Relaxed point defects in CoGa2 (P4/mmm)

Each is one defect in a periodic cell, named by the atoms that it adds and removes. Nearby atoms may have rearranged, and its site needn't be the most stable one. Unless it was free, the lattice is the bulk crystal's, which may come from another functional.

Lu in place of one Co atom (Co15Ga32Lu, net moment 2.9 μB), relaxed in r2SCAN:
48
Lattice="0 8.1705 -5.2513 8.1705 0 -5.2513 0 -8.1705 -5.2513" pbc="T T T"
Ga 6.02 0 -14.333
Ga 6.12 0 -11.798
Co 4.101 0 -10.503
Ga 4.076 -6.125 -9.185
Ga 2.045 -4.094 -9.185
Ga 6.125 -4.076 -9.185
Ga 4.094 -2.045 -9.185
Ga 6.12 0 -9.208
Ga 4.094 2.045 -9.185
Ga 2.045 4.094 -9.185
Ga 6.125 4.076 -9.185
Ga 4.076 6.125 -9.185
Ga 0 -2.151 -9.082
Ga 2.151 0 -9.082
Ga 0 2.151 -9.082
Co 4.085 -4.085 -7.877
Co 0 0 -7.86
Co 4.085 0 -7.877
Co 4.085 4.085 -7.877
Ga 6.02 0 -6.672
Ga 4.094 -6.125 -6.569
Ga 2.045 -4.076 -6.569
Ga 6.125 -4.094 -6.569
Ga 4.076 -2.045 -6.569
Ga 4.076 2.045 -6.569
Ga 2.045 4.076 -6.569
Ga 6.125 4.094 -6.569
Ga 4.094 6.125 -6.569
Ga 0 -2.051 -6.546
Ga 2.051 0 -6.546
Ga 0 2.051 -6.546
Co 0 -4.069 -5.251
Co 4.085 -4.085 -5.251
Co 0 0 -5.251
Co 4.069 0 -5.251
Co 0 4.069 -5.251
Co 4.085 4.085 -5.251
Ga 0 -2.051 -3.956
Ga 2.051 0 -3.956
Ga 0 2.051 -3.956
Co 0 -4.085 -2.626
Co 0 0 -2.643
Co 4.085 0 -2.626
Co 0 4.085 -2.626
Ga 0 -2.151 -1.42
Ga 2.151 0 -1.42
Ga 0 2.151 -1.42
Lu 0 0 0

Lu in place of one Ga atom (Co16Ga31Lu), relaxed in r2SCAN:
48
Lattice="0 8.1705 -5.2513 8.1705 0 -5.2513 0 -8.1705 -5.2513" pbc="T T T"
Co 8.16 -0.044 -13.111
Ga 8.124 2.046 -11.877
Ga 8.142 -2.04 -11.814
Ga 6.103 0.056 -11.821
Ga 6.103 4.035 -11.821
Ga 8.124 -6.125 -11.75
Co 8.16 -4.036 -10.516
Co 4.053 0.017 -10.494
Co 8.111 0.028 -10.503
Co 8.111 4.063 -10.503
Co 8.16 8.127 -10.516
Ga 6.173 -8.011 -9.188
Ga 6.173 -4.239 -9.188
Ga 2.016 -3.686 -9.188
Ga 4.181 -2.08 -9.188
Ga 8.015 -2.009 -9.188
Ga 2.024 -0.74 -9.188
Ga 6.101 0 -9.188
Lu 1.329 2.045 -9.188
Ga 4.265 2.046 -9.188
Ga 6.101 4.092 -9.188
Ga 8.015 6.1 -9.188
Ga 4.181 6.171 -9.188
Co 4.095 -8.14 -7.87
Co 4.095 -4.11 -7.87
Co 8.16 -4.036 -7.859
Co 4.053 0.017 -7.882
Co 8.111 0.028 -7.872
Co 4.053 4.074 -7.882
Co 8.111 4.063 -7.872
Ga 2.008 -8.066 -6.561
Ga 3.976 -6.125 -6.554
Ga 2.008 -4.184 -6.561
Ga 4.063 -2.04 -6.562
Ga 8.142 -2.04 -6.562
Ga 2.008 0.105 -6.564
Ga 6.103 0.056 -6.554
Ga 3.976 2.046 -6.57
Ga 2.008 3.986 -6.564
Ga 6.103 4.035 -6.554
Ga 4.063 6.131 -6.562
Co 4.095 0.031 -5.255
Co 4.095 4.061 -5.255
Co 4.053 -4.096 -5.243
Ga 2.024 -3.34 -3.937
Ga 2.016 -0.393 -3.937
Ga 0.079 2.046 -3.937
Ga 3.941 2.046 -3.937
